Relaxed structures: Pm-3m SmRh(110) on P-6m2 WC(10-10)

3 cells of SmRh(110) on 6 of WC(10-10), with [1-11] along [1-210]; the film is strained by +0.0% and −3.3% in the plane and +1.8% along its normal. The learned potential PET-MAD placed the film on the substrate, for up to three pairs of terminations. DFT then relaxed up to 6 Å on each side of the interface, with the rest of the substrate held and the rest of the film rigid, and the same atoms of each slab alone.

The interface (30 C, 15 Rh, 15 Sm and 30 W atoms), relaxed in r2SCAN+rVV10:
90
Lattice="0 5.8098 0 -8.4986 0 0 0 0 35.84" pbc="T T F"
W -5.668 0 6.7
W -2.835 0 6.7
W -0.002 0 6.7
W -5.668 2.905 6.7
W -2.835 2.905 6.7
W -0.002 2.905 6.7
C -7.086 1.452 7.426
C -4.253 1.452 7.426
C -1.42 1.452 7.426
C -7.086 4.357 7.426
C -4.253 4.357 7.426
C -1.42 4.357 7.426
W -5.667 1.453 9.131
W -2.834 1.453 9.131
W -0.002 1.453 9.131
W -5.667 4.357 9.131
W -2.834 4.357 9.131
W -0.002 4.357 9.131
C -7.087 0 9.987
C -4.254 0 9.987
C -1.421 0 9.987
C -7.087 2.905 9.987
C -4.254 2.905 9.987
C -1.421 2.905 9.987
W -5.666 0 11.661
W -2.833 0 11.661
W 0 0 11.661
W -5.666 2.905 11.661
W -2.833 2.905 11.661
W 0 2.905 11.661
C -7.082 1.453 12.5
C -4.249 1.453 12.5
C -1.416 1.453 12.5
C -7.082 4.357 12.5
C -4.249 4.357 12.5
C -1.416 4.357 12.5
W -5.668 1.452 14.17
W -2.83 1.455 14.171
W 0 1.453 14.185
W -5.667 4.361 14.171
W -2.831 4.354 14.171
W 0 4.357 14.187
C -7.081 0.002 15.03
C -4.254 0.004 14.985
C -7.085 2.907 15.016
C -4.243 2.901 14.989
C -1.417 2.903 15.034
C -1.413 5.808 15.015
W -5.648 0.001 16.694
W -8.485 2.908 16.713
W -5.665 2.905 16.661
W -2.852 2.902 16.705
W -2.832 5.809 16.657
W -0.011 5.806 16.71
C -4.252 4.363 17.268
C -4.251 1.45 17.399
C -1.42 1.398 17.471
C -7.074 1.505 17.474
C -7.057 4.332 17.509
C -1.438 4.387 17.511
Rh -6.921 2.93 19.149
Rh -1.568 5.795 19.146
Rh -4.17 1.528 19.406
Sm -7.252 0.129 19.622
Sm -1.249 2.786 19.623
Sm -4.242 4.397 19.609
Sm -2.771 0.497 21.99
Sm -5.699 2.374 21.973
Rh -8.494 1.448 22.067
Rh -2.863 3.366 22.161
Sm -8.481 4.346 22.177
Rh -5.633 5.311 22.179
Sm -7.076 0.469 24.554
Rh -4.243 1.437 24.554
Sm -1.41 2.405 24.554
Rh -7.076 3.374 24.554
Sm -4.243 4.342 24.554
Rh -1.41 5.31 24.554
Sm -2.826 0.468 26.939
Sm -5.659 2.405 26.939
Sm -8.492 4.341 26.939
Rh -8.494 1.437 27.024
Rh -2.828 3.373 27.024
Rh -5.661 5.31 27.024
Rh -4.245 1.433 29.138
Rh -7.078 3.37 29.138
Rh -1.413 5.306 29.138
Sm -7.075 0.473 29.4
Sm -1.41 2.41 29.4
Sm -4.243 4.346 29.4

The strained slab of Pm-3m SmRh(110) alone (15 Rh and 15 Sm atoms), relaxed in r2SCAN+rVV10:
30
Lattice="0 5.8098 0 -8.4986 0 0 0 0 23.04" pbc="T T F"
Sm -7.066 0.473 6.444
Sm -1.401 2.41 6.444
Sm -4.233 4.346 6.444
Rh -4.233 1.442 6.808
Rh -7.066 3.378 6.808
Rh -1.4 5.315 6.808
Rh -8.482 1.441 8.934
Rh -2.817 3.377 8.934
Rh -5.649 5.314 8.934
Sm -2.817 0.473 9.035
Sm -5.65 2.409 9.035
Sm -8.482 4.346 9.035
Sm -7.066 0.472 11.52
Rh -4.233 1.44 11.52
Sm -1.4 2.409 11.52
Rh -7.066 3.377 11.52
Sm -4.233 4.345 11.52
Rh -1.4 5.313 11.52
Sm -2.816 0.471 13.905
Sm -5.649 2.408 13.905
Sm -8.482 4.345 13.905
Rh -8.484 1.44 13.989
Rh -2.818 3.377 13.989
Rh -5.651 5.313 13.989
Rh -4.236 1.436 16.103
Rh -7.068 3.373 16.103
Rh -1.403 5.31 16.103
Sm -7.066 0.476 16.365
Sm -1.4 2.413 16.365
Sm -4.233 4.349 16.365
